Relaxed point defects in ZrP2Se6 (R3)

Each is one defect in a periodic cell, named by the atoms that it adds and removes. Nearby atoms may have rearranged, and its site needn't be the most stable one. Unless it was free, the lattice is the bulk crystal's, which may come from another functional.

One interstitial P atom (P13Se36Zr6, charge -3), loosely relaxed in r2SCAN+rVV10:
55
Lattice="-3.242 -9.3588 6.7122 -9.726 1.8718 6.7122 -9.726 -1.8718 -6.7122" pbc="T T T"
Se -10.787 -3.406 -4.847
Se -8.73 -3.871 -1.786
Se -11.724 -1.8 -1.718
Se -5.079 -1.717 -1.725
Se -11.976 -5.568 -1.572
P -9.639 -1.992 -1.121
P -13.106 -7.339 -0.991
P -16.106 -1.88 -0.971
Zr -9.698 -5.714 -0.087
Zr -6.376 -0.122 0.002
Zr -12.836 -11.09 0.139
Zr -16.328 -5.488 0.272
P -9.632 -1.974 1.092
P -13.022 -7.363 1.216
P -3.123 -1.849 1.182
P -16.005 -1.817 1.273
Se -7.632 -5.805 1.576
Se -10.606 -3.809 1.725
Se -7.523 -1.883 1.695
Se -10.702 -0.15 1.693
Se -13.872 -9.292 1.839
Se -10.913 -7.301 1.773
Se -3.969 -3.741 1.81
Se -13.895 -1.619 1.796
Se -4.364 -0.139 1.773
Se -17.19 -0.005 1.769
Se -14.202 -5.629 1.908
P -16.677 -3.619 2.25
Se -15.215 -7.622 4.926
Se -11.857 -5.525 4.908
Se -8.536 -4.054 4.887
Se -18.114 -9.571 5.028
Se -11.653 -9.639 4.968
Se -8.866 -7.631 4.957
Se -8.439 0.413 5.05
Se -5.145 -9.404 5.086
Se -18.573 -5.74 5.123
Se -5.466 -5.375 5.115
Se -5.585 -1.938 5.09
P -16.263 -5.58 5.157
Se -14.954 -3.323 5.201
Se -11.568 -1.761 5.172
P -9.767 -5.698 5.569
P -12.71 0.014 5.681
Zr -12.941 -3.713 6.564
Zr -16.02 -9.317 6.689
P -16.153 -5.587 7.437
Se -8.614 -2.126 7.549
P -9.748 -5.738 7.807
Se -14.104 -5.44 8.248
Se -16.969 -7.457 8.316
Se -10.647 -7.66 8.377
Se -7.647 -5.717 8.408
Se -11.03 -4.136 8.54
Se -12.136 -5.482 11.802

One interstitial P atom (P13Se36Zr6, charge +2, atomic moments summing to 0.6 μB), loosely relaxed in r2SCAN+rVV10:
55
Lattice="-3.242 -9.3588 6.7122 -9.726 1.8718 6.7122 -9.726 -1.8718 -6.7122" pbc="T T T"
Se -11.832 -5.813 -1.792
Se -11.776 -1.687 -1.761
Se -8.726 -3.791 -1.687
Se -5.473 -1.863 -1.586
P -13.032 -7.554 -1.134
P -16.159 -1.85 -1.108
P -9.687 -1.808 -1.126
Zr -9.855 -5.686 -0.021
Zr -16.215 -5.599 0.029
P -6.526 -3.761 0.007
P -13.004 -7.531 1.081
P -9.743 -1.933 1.068
P -16.202 -1.822 1.104
P -3.323 -1.85 1.088
Se -4.388 -3.788 1.576
Se -7.542 -1.858 1.609
Se -13.929 -9.417 1.711
Se -10.885 -7.442 1.692
Se -17.329 -7.338 1.746
Se -14.111 -5.757 1.723
Se -7.634 -5.629 1.652
Se -10.715 -3.78 1.692
Se -1.232 -1.865 1.711
Se -14.103 -1.604 1.75
Se -17.464 -0.132 1.719
Se -10.791 -0.142 1.743
Se -17.056 -3.729 1.77
Se -4.413 -0.096 1.764
Se -11.799 -5.511 4.913
Se -8.529 0.195 4.949
Se -18.178 -9.483 4.98
Se -5.415 -9.538 4.969
Se -11.749 -9.449 4.971
Se -8.728 -7.494 4.969
Se -15.252 -7.417 4.983
Se -18.33 -5.453 4.955
Se -5.384 -5.426 4.957
Se -8.528 -3.84 4.989
Se -12.046 -1.938 4.96
Se -5.548 -1.888 5.001
Se -15.071 -3.733 5.1
P -16.256 -5.583 5.615
P -9.692 -5.6 5.596
P -12.991 -0.086 5.599
Zr -16.15 -9.314 6.722
Zr -12.796 -3.867 6.695
Zr -9.789 1.809 6.705
Zr -9.722 -9.15 6.762
P -16.15 -5.601 7.81
P -9.7 -5.596 7.825
Se -17.157 -7.436 8.433
Se -10.835 -3.799 8.443
Se -10.693 -7.451 8.51
Se -14.081 -5.491 8.462
Se -12.148 -5.721 11.661

One interstitial Se atom (P12Se37Zr6, charge +2), loosely relaxed in r2SCAN+rVV10:
55
Lattice="-3.242 -9.3588 6.7122 -9.726 1.8718 6.7122 -9.726 -1.8718 -6.7122" pbc="T T T"
Se -10.871 -3.602 -4.934
Se -11.785 -5.749 -1.756
Se -8.86 -3.785 -1.722
Se -11.834 -1.665 -1.74
Se -5.327 -1.735 -1.719
P -12.983 -7.451 -1.092
P -9.751 -1.884 -1.09
P -16.232 -1.834 -1.031
Zr -9.741 -5.622 0.016
Zr -13.017 -11.158 0.084
Zr -16.191 -5.685 0.096
Zr -6.497 -0.105 0.068
P -12.971 -7.45 1.119
P -9.763 -1.896 1.119
P -3.236 -1.941 1.132
P -16.198 -1.717 1.193
Se -17.25 -7.587 1.7
Se -10.879 -7.347 1.747
Se -7.625 -5.72 1.689
Se -4.094 -3.869 1.727
Se -10.695 -3.78 1.732
Se -13.916 -9.309 1.796
Se -14.126 -5.688 1.762
Se -7.675 -1.759 1.798
Se -14.108 -1.674 1.806
Se -4.449 -0.248 1.816
Se -10.914 -0.145 1.764
Se -17.405 -0.013 1.802
Se -17.002 -3.635 2.06
Se -8.526 -4.161 4.697
Se -8.844 -7.717 4.9
Se -15.048 -3.873 4.937
Se -18.258 -9.511 5.005
Se -11.751 -9.543 5.01
Se -15.326 -7.535 4.95
Se -11.854 -5.575 4.966
Se -18.311 -5.449 4.956
Se -5.363 -5.416 4.985
Se -12.058 -1.914 4.959
Se -8.586 0.274 5.022
Se -5.719 -1.919 5.063
P -9.75 -5.83 5.49
P -16.221 -5.637 5.582
P -12.96 -0.007 5.634
Zr -13.028 -3.772 6.583
Zr -16.192 -9.34 6.741
Se -8.898 -2.565 6.852
P -9.564 -5.812 7.716
P -16.181 -5.596 7.798
Se -10.577 -3.8 8.22
Se -10.726 -7.479 8.449
Se -14.059 -5.493 8.384
Se -17.083 -7.469 8.468
Se -15.019 -7.631 11.725
Se -12.105 -5.62 11.709

One interstitial Se atom (P12Se37Zr6, charge +4), relaxed in r2SCAN+rVV10:
55
Lattice="-3.242 -9.3588 6.7122 -9.726 1.8718 6.7122 -9.726 -1.8718 -6.7122" pbc="T T T"
Se -11.88 -5.818 -1.828
Se -11.784 -1.722 -1.796
Se -8.726 -3.813 -1.69
Se -5.457 -1.819 -1.654
P -13.058 -7.581 -1.155
P -16.183 -1.87 -1.125
P -9.714 -1.829 -1.129
Zr -9.936 -5.767 -0.05
Zr -16.2 -5.605 0.025
Se -6.524 -3.768 -0.014
P -13.025 -7.562 1.064
P -9.809 -1.979 1.068
P -3.311 -1.86 1.092
P -16.225 -1.843 1.088
Se -7.662 -5.67 1.635
Se -13.943 -9.442 1.702
Se -10.892 -7.521 1.669
Se -14.108 -5.772 1.711
Se -10.735 -3.845 1.68
Se -4.318 -3.816 1.66
Se -7.602 -1.879 1.657
Se -1.23 -1.852 1.72
Se -14.125 -1.628 1.739
Se -17.486 -0.154 1.712
Se -17.317 -7.372 1.763
Se -17.075 -3.751 1.755
Se -10.833 -0.187 1.751
Se -4.468 -0.139 1.755
Se -11.783 -5.553 4.942
Se -18.351 -5.472 4.92
Se -5.41 -5.45 4.942
Se -8.544 0.184 4.914
Se -18.195 -9.51 4.952
Se -11.762 -9.47 4.985
Se -15.258 -7.457 4.964
Se -8.723 -7.494 4.981
Se -8.539 -3.854 4.966
Se -15.064 -3.81 5.04
Se -12.084 -1.987 4.972
Se -5.575 -1.912 4.981
P -16.286 -5.642 5.588
P -9.676 -5.594 5.601
P -12.977 -0.104 5.603
Zr -16.185 -9.358 6.699
Zr -12.816 -3.885 6.719
Zr -9.784 1.804 6.679
Zr -9.75 -9.182 6.751
P -16.172 -5.642 7.789
P -9.662 -5.604 7.828
Se -17.173 -7.469 8.422
Se -14.102 -5.507 8.446
Se -10.813 -3.824 8.444
Se -10.709 -7.436 8.482
Se -15.147 -7.699 11.648
Se -12.156 -5.735 11.631

One interstitial Se atom (P12Se37Zr6, charge -2), loosely relaxed in r2SCAN+rVV10:
55
Lattice="-3.242 -9.3588 6.7122 -9.726 1.8718 6.7122 -9.726 -1.8718 -6.7122" pbc="T T T"
Se -10.029 -4.27 -4.518
Se -5.567 -1.459 -2.011
Se -11.893 -1.756 -1.749
Se -11.789 -6.052 -1.65
Se -8.853 -3.85 -1.593
P -3.482 -1.676 -1.359
P -16.19 -1.873 -1.195
P -9.802 -1.927 -1.118
P -13.01 -7.801 -1.045
Zr -16.163 -5.639 -0.003
Zr -9.818 -5.71 0.115
P -3.067 -1.505 0.813
P -16.196 -1.763 1.011
P -9.767 -1.895 1.082
P -13.07 -7.774 1.155
Se -17.354 -0.013 1.511
Se -4.532 0.059 1.487
Se -14.108 -1.56 1.626
Se -17.404 -7.331 1.73
Se -14.185 -5.956 1.75
Se -16.822 -3.772 1.736
Se -10.725 -3.764 1.747
Se -7.659 -1.776 1.662
Se -10.905 -0.121 1.687
Se -14.08 -9.614 1.795
Se -10.963 -7.508 1.797
Se -7.721 -5.724 1.793
Se -4.006 -3.319 1.78
Se -12.539 -1.776 4.555
Se -8.516 0.188 4.835
Se -18.185 -9.515 4.883
Se -11.938 -9.532 4.914
Se -9.037 -7.428 4.94
Se -5.545 -1.926 4.939
Se -15.229 -7.347 5.011
Se -5.351 -5.51 4.999
Se -18.23 -5.346 5.028
Se -8.5 -3.856 4.993
Se -11.884 -5.171 5.068
Se -14.92 -3.677 5.112
P -9.811 -5.495 5.635
P -16.122 -5.44 5.664
Zr -16.17 -9.257 6.632
Zr -9.865 -9.322 6.649
Se -10.657 -1.443 6.791
Zr -12.789 -3.272 6.853
Zr -10.103 1.261 6.951
P -9.795 -5.607 7.861
P -16.111 -5.478 7.861
Se -10.758 -7.506 8.374
Se -16.986 -7.419 8.424
Se -14.015 -5.164 8.445
Se -10.997 -4.058 8.809
Se -14.985 -7.581 11.548
Se -12.187 -6.01 11.902

One interstitial Se atom (P12Se37Zr6, charge -4), loosely relaxed in r2SCAN+rVV10:
55
Lattice="-3.242 -9.3588 6.7122 -9.726 1.8718 6.7122 -9.726 -1.8718 -6.7122" pbc="T T T"
Zr -9.695 -1.906 -6.489
Se -10.937 -3.701 -4.933
Se -8.862 -3.813 -1.876
Se -11.863 -5.828 -1.8
Se -11.769 -1.671 -1.848
Se -5.257 -1.691 -1.782
Se -15.232 -3.775 -1.574
P -9.67 -1.869 -1.228
P -13.134 -7.509 -1.118
P -16.061 -1.843 -1.013
Zr -9.803 -5.632 -0.152
P -9.636 -1.952 0.979
P -13.063 -7.369 1.086
P -3.333 -1.872 1.103
P -15.949 -1.657 1.2
Se -10.74 -3.755 1.549
Se -7.547 -2.161 1.48
Se -7.839 -5.837 1.633
Se -4.451 -3.634 1.646
Se -10.693 -0.11 1.594
Se -10.942 -7.266 1.658
Se -14.118 -5.563 1.665
Se -13.809 -1.578 1.703
Se -17.179 0.095 1.729
Se -13.883 -9.302 1.812
Se -4.359 -0.071 1.774
Se -16.896 -3.43 1.977
Se -8.377 -4.17 4.644
Se -18.329 -5.434 4.794
Se -18.136 -9.502 4.929
Se -11.684 -9.532 4.918
Se -15.259 -7.415 4.884
Se -5.458 -5.371 4.943
Se -8.921 -7.633 4.976
Se -11.777 -5.369 5.034
Se -15.061 -3.801 5.07
Se -12 -1.963 5.108
Se -8.46 0.235 5.154
P -16.246 -5.554 5.525
P -12.939 -0.043 5.605
P -9.669 -5.648 5.67
Zr -16.026 -9.287 6.627
Zr -9.738 -9.304 6.878
Zr -12.956 -3.809 6.926
Zr -6.762 -3.683 6.872
Se -9.178 -3.107 7.639
P -16.344 -5.666 7.715
P -9.422 -5.361 7.917
Se -7.222 -5.974 8.029
Se -17.181 -7.584 8.336
Se -10.789 -7.719 8.379
Se -14.282 -5.476 8.503
Se -11.692 -4.312 8.945
Se -14.894 -7.689 11.78
Se -12.164 -5.702 11.876

One interstitial Se atom (P12Se37Zr6, charge +1, atomic moments summing to 0.7 μB), loosely relaxed in r2SCAN+rVV10:
55
Lattice="-3.242 -9.3588 6.7122 -9.726 1.8718 6.7122 -9.726 -1.8718 -6.7122" pbc="T T T"
Se -10.868 -3.572 -4.945
Se -11.792 -5.758 -1.765
Se -8.855 -3.794 -1.734
Se -5.305 -1.751 -1.744
Se -11.83 -1.681 -1.747
P -13.024 -7.45 -1.114
P -16.176 -1.854 -1.054
P -9.743 -1.889 -1.108
Zr -13.003 -11.168 0.049
Zr -9.745 -5.64 -0.004
Zr -6.483 -0.106 0.03
Zr -16.235 -5.636 0.083
P -13.001 -7.442 1.097
P -9.747 -1.909 1.103
P -3.23 -1.92 1.119
P -16.16 -1.702 1.173
Se -10.902 -7.347 1.721
Se -7.666 -5.75 1.699
Se -10.687 -3.791 1.711
Se -4.104 -3.829 1.746
Se -13.928 -9.322 1.751
Se -14.136 -5.689 1.76
Se -7.657 -1.786 1.764
Se -14.078 -1.668 1.805
Se -10.896 -0.158 1.755
Se -4.438 -0.215 1.773
Se -17.386 -0.005 1.768
Se -16.979 -3.615 2.076
Se -8.547 -4.122 4.733
Se -8.853 -7.67 4.93
Se -18.303 -5.448 4.933
Se -18.253 -9.482 5.008
Se -11.759 -9.545 4.982
Se -15.317 -7.532 4.951
Se -11.857 -5.534 4.956
Se -5.392 -5.397 4.958
Se -15.014 -3.893 4.978
Se -12.03 -1.945 5.002
Se -8.541 0.265 4.994
Se -5.567 -1.894 5.073
P -9.761 -5.776 5.536
P -16.214 -5.633 5.583
P -12.943 -0.037 5.62
Zr -16.174 -9.341 6.728
Zr -12.975 -3.801 6.692
Se -8.732 -2.423 6.907
P -9.67 -5.764 7.768
P -16.215 -5.617 7.797
Se -10.678 -7.58 8.437
Se -7.594 -5.657 8.411
Se -14.117 -5.5 8.434
Se -10.87 -4.013 8.445
Se -17.114 -7.499 8.45
Se -15 -7.664 11.691
Se -12.131 -5.62 11.689

One interstitial Se atom (P12Se37Zr6, charge +3, atomic moments summing to 0.7 μB), relaxed in r2SCAN+rVV10:
55
Lattice="-3.242 -9.3588 6.7122 -9.726 1.8718 6.7122 -9.726 -1.8718 -6.7122" pbc="T T T"
Se -11.822 -5.817 -1.811
Se -11.773 -1.761 -1.734
Se -8.705 -3.753 -1.638
Se -5.482 -1.801 -1.636
P -13.015 -7.57 -1.155
P -16.247 -1.881 -1.11
P -9.712 -1.786 -1.03
Zr -9.86 -5.718 -0.029
Zr -16.177 -5.617 0.044
Se -6.515 -3.768 -0.042
Zr -13.016 -0.039 -0.006
Zr -0.089 -0.048 -0.025
P -12.984 -7.55 1.063
P -16.287 -1.865 1.101
P -3.318 -1.895 1.085
P -9.803 -1.878 1.176
Se -7.582 -5.672 1.584
Se -4.314 -3.855 1.608
Se -13.926 -9.414 1.718
Se -10.856 -7.5 1.665
Se -14.072 -5.768 1.717
Se -17.141 -3.777 1.742
Se -10.656 -3.817 1.731
Se -1.235 -1.856 1.706
Se -17.527 -0.164 1.73
Se -17.327 -7.348 1.775
Se -14.2 -1.649 1.767
Se -10.993 -0.158 1.792
Se -4.463 -0.184 1.803
Se -7.723 -1.585 1.904
Se -14.876 -4.074 4.775
Se -18.263 -9.536 4.948
Se -15.342 -7.611 4.903
Se -11.715 -5.537 4.89
Se -18.313 -5.407 4.89
Se -5.366 -5.433 4.942
Se -12.106 -1.961 4.913
Se -8.615 0.168 4.95
Se -11.775 -9.433 5.045
Se -8.471 -3.901 4.954
Se -5.605 -1.908 4.996
Se -8.696 -7.548 5.056
P -16.219 -5.696 5.477
P -9.63 -5.63 5.597
P -13.008 -0.094 5.593
Zr -12.857 -3.891 6.609
Zr -9.772 -9.225 6.84
P -16.132 -5.658 7.685
P -9.672 -5.573 7.815
Se -17.192 -7.435 8.367
Se -14.072 -5.539 8.367
Se -10.847 -3.801 8.359
Se -10.677 -7.405 8.511
Se -12.142 -5.737 11.631
Se -15.174 -7.679 11.66

One interstitial Se atom (P12Se37Zr6, charge -1, atomic moments summing to 0.6 μB), loosely relaxed in r2SCAN+rVV10:
55
Lattice="-3.242 -9.3588 6.7122 -9.726 1.8718 6.7122 -9.726 -1.8718 -6.7122" pbc="T T T"
Se -5.545 -1.44 -1.964
Se -11.895 -1.759 -1.751
Se -11.799 -6.055 -1.646
Se -8.871 -3.869 -1.617
P -3.456 -1.641 -1.342
P -16.171 -1.864 -1.191
P -9.804 -1.94 -1.124
P -13.018 -7.798 -1.041
Zr -16.173 -5.648 0.008
Zr -9.821 -5.72 0.119
P -3.086 -1.44 0.834
P -16.188 -1.734 1.016
P -9.76 -1.908 1.078
P -13.06 -7.78 1.157
Se -17.388 -0.018 1.523
Se -4.538 0.1 1.501
Se -14.107 -1.561 1.645
Se -10.722 -3.771 1.748
Se -7.652 -1.784 1.655
Se -10.897 -0.135 1.691
Se -14.088 -9.636 1.754
Se -10.961 -7.521 1.807
Se -17.422 -7.304 1.754
Se -14.183 -5.975 1.765
Se -7.731 -5.726 1.798
Se -16.853 -3.724 1.783
Se -3.952 -3.302 1.769
Se -19.657 -2.559 2.071
Se -12.561 -1.762 4.581
Se -8.488 0.213 4.806
Se -18.179 -9.503 4.895
Se -11.938 -9.544 4.901
Se -9.041 -7.41 4.942
Se -15.223 -7.352 5.016
Se -5.365 -5.514 5.016
Se -18.241 -5.364 5.031
Se -11.887 -5.157 5.05
Se -8.496 -3.842 5.016
Se -5.529 -1.926 4.977
Se -14.946 -3.687 5.119
P -9.821 -5.488 5.646
P -16.135 -5.457 5.67
Zr -16.157 -9.258 6.64
Zr -9.896 -9.3 6.653
Se -10.608 -1.469 6.681
Zr -12.83 -3.324 6.85
Zr -10.087 1.29 6.886
P -9.809 -5.595 7.871
P -16.13 -5.485 7.867
Se -10.749 -7.499 8.403
Se -16.989 -7.43 8.435
Se -14.029 -5.171 8.458
Se -11.033 -4.057 8.808
Se -14.966 -7.554 11.518
Se -12.179 -6.006 11.89

One interstitial Se atom (P12Se37Zr6, charge -3, atomic moments summing to 0.6 μB), loosely relaxed in r2SCAN+rVV10:
55
Lattice="-3.242 -9.3588 6.7122 -9.726 1.8718 6.7122 -9.726 -1.8718 -6.7122" pbc="T T T"
Zr -9.692 -1.893 -6.485
Se -10.902 -3.69 -4.907
Se -8.86 -3.808 -1.853
Se -11.862 -5.845 -1.814
Se -5.232 -1.724 -1.783
Se -11.77 -1.64 -1.828
Se -15.245 -3.759 -1.579
P -9.672 -1.865 -1.218
P -13.148 -7.494 -1.092
P -16.059 -1.817 -1.01
Zr -9.819 -5.619 -0.133
Zr -6.445 0.011 0.063
Zr -16.475 -5.512 0.171
P -9.641 -1.913 0.987
P -13.081 -7.373 1.11
P -3.28 -1.926 1.12
P -15.958 -1.63 1.201
Se -7.833 -5.792 1.631
Se -10.719 -3.728 1.572
Se -7.557 -2.015 1.566
Se -10.682 -0.073 1.604
Se -10.958 -7.26 1.668
Se -14.168 -5.595 1.719
Se -4.318 -3.734 1.718
Se -13.825 -1.578 1.715
Se -4.371 -0.146 1.75
Se -17.194 0.117 1.739
Se -13.918 -9.301 1.81
Se -16.906 -3.426 1.977
Se -8.381 -4.151 4.637
Se -18.347 -5.427 4.825
Se -18.114 -9.496 4.924
Se -11.684 -9.531 4.898
Se -8.934 -7.618 4.91
Se -15.278 -7.417 4.885
Se -11.807 -5.389 4.966
Se -5.489 -5.367 4.992
Se -15.051 -3.823 5.073
Se -11.988 -2.002 5.091
Se -8.455 0.268 5.144
P -16.266 -5.564 5.539
P -9.699 -5.641 5.589
P -12.91 -0.085 5.625
Zr -16.037 -9.267 6.651
Zr -12.966 -3.842 6.867
P -16.374 -5.648 7.735
Se -9.156 -3.096 7.672
P -9.543 -5.388 7.831
Se -7.357 -5.934 8.112
Se -17.218 -7.563 8.344
Se -10.543 -7.627 8.349
Se -14.288 -5.506 8.455
Se -11.601 -4.529 8.839
Se -14.887 -7.726 11.786
Se -12.2 -5.686 11.871

Zr in place of one P atom (P11Se36Zr7, charge +1), loosely relaxed in r2SCAN+rVV10:
54
Lattice="-3.242 -9.3588 6.7122 -9.726 1.8718 6.7122 -9.726 -1.8718 -6.7122" pbc="T T T"
Se -10.757 -3.664 -5.004
P -9.776 -1.747 -2.256
Se -11.79 -5.758 -1.688
Se -5.366 -1.686 -1.597
Se -8.65 -3.589 -1.405
Se -11.805 -2.048 -1.408
P -16.206 -1.891 -1.161
P -12.976 -7.51 -1.128
Zr -9.873 -5.682 0.225
Zr -6.377 -0.081 0.38
Zr -9.582 -2.154 0.611
P -16.18 -1.861 1.049
P -13.008 -7.553 1.083
P -3.15 -1.853 1.15
Se -14.048 -1.702 1.618
Se -13.986 -9.424 1.654
Se -10.92 -7.606 1.743
Se -14.149 -5.793 1.718
Se -17.057 -3.742 1.731
Se -17.332 -0.11 1.683
Se -17.359 -7.301 1.753
Se -7.726 -5.807 1.794
Se -4.11 -3.712 1.794
Se -4.146 -0.01 1.816
Se -10.817 -3.896 1.874
Se -7.472 -1.782 1.951
Se -15.47 -7.437 4.813
Se -18.316 -9.475 4.901
Se -5.337 -5.438 4.945
Se -8.58 0.135 4.934
Se -11.863 -5.44 5.036
Se -18.388 -5.295 4.99
Se -8.527 -4.006 4.968
Se -15.026 -3.851 4.996
Se -12.114 -1.885 4.979
Se -5.549 -1.917 4.976
Se -9 -7.682 5.063
P -9.764 -5.701 5.636
P -16.295 -5.544 5.574
P -12.969 0.022 5.646
Se -12.314 -9.099 5.815
Zr -16.265 -9.299 6.57
Zr -6.476 -3.757 6.703
Zr -9.7 1.852 6.665
Zr -12.984 -3.715 6.755
Se -13.761 -9.006 7.74
P -16.235 -5.628 7.793
P -9.726 -5.597 7.848
Se -17.099 -7.555 8.419
Se -14.157 -5.427 8.461
Se -10.924 -3.866 8.461
Se -10.584 -7.478 8.599
Se -14.997 -7.657 11.645
Se -12.075 -5.662 11.649

Zr in place of one P atom (P11Se36Zr7, charge +3), relaxed in r2SCAN+rVV10:
54
Lattice="-3.242 -9.3588 6.7122 -9.726 1.8718 6.7122 -9.726 -1.8718 -6.7122" pbc="T T T"
Se -10.755 -3.623 -5.006
Zr -9.244 -1.938 -3.264
Se -8.673 -3.848 -1.85
Se -11.862 -5.779 -1.771
Se -5.342 -1.724 -1.611
Se -10.744 -1.134 -1.164
P -13.033 -7.51 -1.128
P -16.041 -1.933 -1.131
Zr -9.73 -5.624 -0.152
Zr -6.485 -0.083 0.227
P -10.039 -1.816 0.971
P -12.971 -7.499 1.094
P -16.075 -1.988 1.089
P -3.263 -1.788 1.198
Se -7.887 -1.935 1.406
Se -10.876 -3.764 1.469
Se -17.165 -0.005 1.46
Se -13.882 -9.501 1.647
Se -10.876 -7.311 1.65
Se -7.808 -5.714 1.74
Se -17.128 -3.771 1.747
Se -14.242 -5.859 1.771
Se -14.018 -1.745 1.779
Se -4.36 -0.013 1.847
Se -4.148 -3.661 1.863
Se -10.984 -0.174 2.071
Se -9.343 -7.748 4.829
Se -18.331 -5.598 4.947
Se -12 -5.322 4.948
Se -8.57 -4.097 4.909
Se -8.412 0.135 4.893
Se -18.012 -9.6 5.004
Se -5.349 -9.467 4.966
Se -11.685 -9.036 5.006
Se -5.407 -5.518 4.978
Se -15.097 -3.821 5.041
Se -5.556 -2.02 4.967
Se -15.208 -7.441 5.133
Se -12.067 -1.888 5.094
P -9.949 -5.657 5.584
P -16.267 -5.583 5.634
P -12.962 0.012 5.682
Zr -6.552 -3.817 6.715
Zr -13.065 -3.695 6.809
Zr -16.135 -9.198 6.919
P -9.818 -5.674 7.81
P -16.295 -5.543 7.849
Se -7.716 -5.544 8.41
Se -10.735 -7.547 8.51
Se -17.21 -7.438 8.522
Se -14.222 -5.387 8.541
Se -10.95 -3.921 8.464
Se -12.059 -5.633 11.618
Zr -12.92 -7.545 13.174

Zr in place of one P atom (P11Se36Zr7, charge -1), relaxed in r2SCAN+rVV10:
54
Lattice="-3.242 -9.3588 6.7122 -9.726 1.8718 6.7122 -9.726 -1.8718 -6.7122" pbc="T T T"
Se -10.918 -3.596 -4.917
Se -7.772 -1.968 -4.854
Zr -9.754 -1.868 -2.444
Se -11.78 -5.818 -1.758
Se -8.593 -4.011 -1.83
Se -12.207 -1.835 -1.838
Se -5.324 -1.713 -1.772
P -12.986 -7.483 -1.053
P -16.299 -1.787 -0.976
Zr -9.628 -5.64 -0.107
Zr -12.967 -0.079 -0.099
Zr -0.061 -0.006 0.019
Zr -16.164 -5.561 0.095
P -9.734 -1.899 0.381
P -12.889 -7.47 1.175
P -16.258 -1.882 1.247
P -3.347 -1.84 1.161
Se -10.522 -3.742 1.443
Se -7.731 -1.671 1.427
Se -10.917 -0.305 1.489
Se -10.796 -7.365 1.725
Se -7.632 -5.797 1.684
Se -4.197 -3.772 1.742
Se -4.522 -0.11 1.729
Se -13.921 -9.371 1.791
Se -17.331 -7.31 1.772
Se -14.078 -5.742 1.806
Se -14.15 -1.695 1.783
Se -17.141 -3.781 1.865
Se -11.745 -9.128 4.88
Se -11.703 -5.342 4.945
Se -5.322 -9.499 5.023
Se -15.176 -7.57 4.971
Se -8.565 -7.364 5.032
Se -18.252 -5.722 4.999
Se -5.347 -5.4 5.042
Se -14.982 -3.96 5.005
Se -8.454 -3.777 5.04
Se -12.058 -1.891 5.021
Se -5.62 -1.798 5.098
Se -8.668 0.123 5.072
Se -18.588 -9.283 5.2
P -16.163 -5.73 5.596
P -9.611 -5.554 5.607
P -12.998 -0.011 5.646
Zr -9.805 -9.301 6.568
Zr -12.944 -3.765 6.737
P -16.183 -5.69 7.81
P -9.692 -5.595 7.817
Se -10.618 -7.488 8.407
Se -17.063 -7.568 8.465
Se -14.085 -5.481 8.454
Se -10.893 -3.881 8.479
Se -12.126 -5.669 11.743

Zr in place of one P atom (P11Se36Zr7, charge +2, atomic moments summing to 0.6 μB), relaxed in r2SCAN+rVV10:
54
Lattice="-3.242 -9.3588 6.7122 -9.726 1.8718 6.7122 -9.726 -1.8718 -6.7122" pbc="T T T"
Se -10.885 -3.61 -5.025
Zr -9.437 -1.947 -3.175
Se -8.726 -3.878 -1.819
Se -5.345 -1.69 -1.777
Se -11.819 -5.8 -1.746
P -13.005 -7.512 -1.086
P -16.076 -1.923 -1.072
Se -11.197 -1.481 -1.136
Zr -9.691 -5.633 -0.099
Zr -16.212 -5.659 0.077
P -10.104 -1.845 0.894
P -12.933 -7.519 1.139
P -3.377 -1.809 1.129
P -16.145 -1.986 1.153
Se -7.931 -1.777 1.224
Se -13.928 -9.499 1.626
Se -10.766 -3.813 1.602
Se -17.269 -0.046 1.554
Se -10.837 -7.371 1.702
Se -7.713 -5.664 1.72
Se -4.562 -0.089 1.73
Se -17.406 -7.368 1.769
Se -14.172 -5.865 1.845
Se -17.155 -3.79 1.813
Se -4.195 -3.719 1.778
Se -14.088 -1.753 1.839
Se -11.009 -0.188 2.016
Se -11.714 -9.195 4.729
Se -8.814 -7.419 4.922
Se -11.824 -5.34 4.942
Se -8.431 0.119 4.907
Se -18.096 -9.571 5.037
Se -18.308 -5.658 5.021
Se -5.379 -5.496 5.029
Se -15.051 -3.904 5.018
Se -8.501 -3.826 5.002
Se -12.074 -1.902 5.047
Se -5.49 -1.973 5.058
Se -15.183 -7.516 5.177
P -9.743 -5.534 5.591
P -13.001 -0.006 5.617
P -16.228 -5.641 5.661
Zr -9.707 1.789 6.493
Zr -9.808 -9.303 6.588
Zr -13.003 -3.741 6.765
Zr -16.217 -9.221 6.956
P -9.763 -5.609 7.806
P -16.244 -5.543 7.872
Se -10.719 -7.512 8.361
Se -14.16 -5.406 8.535
Se -10.933 -3.888 8.485
Se -17.202 -7.397 8.583
Se -15.064 -7.624 11.659
Se -12.063 -5.653 11.657
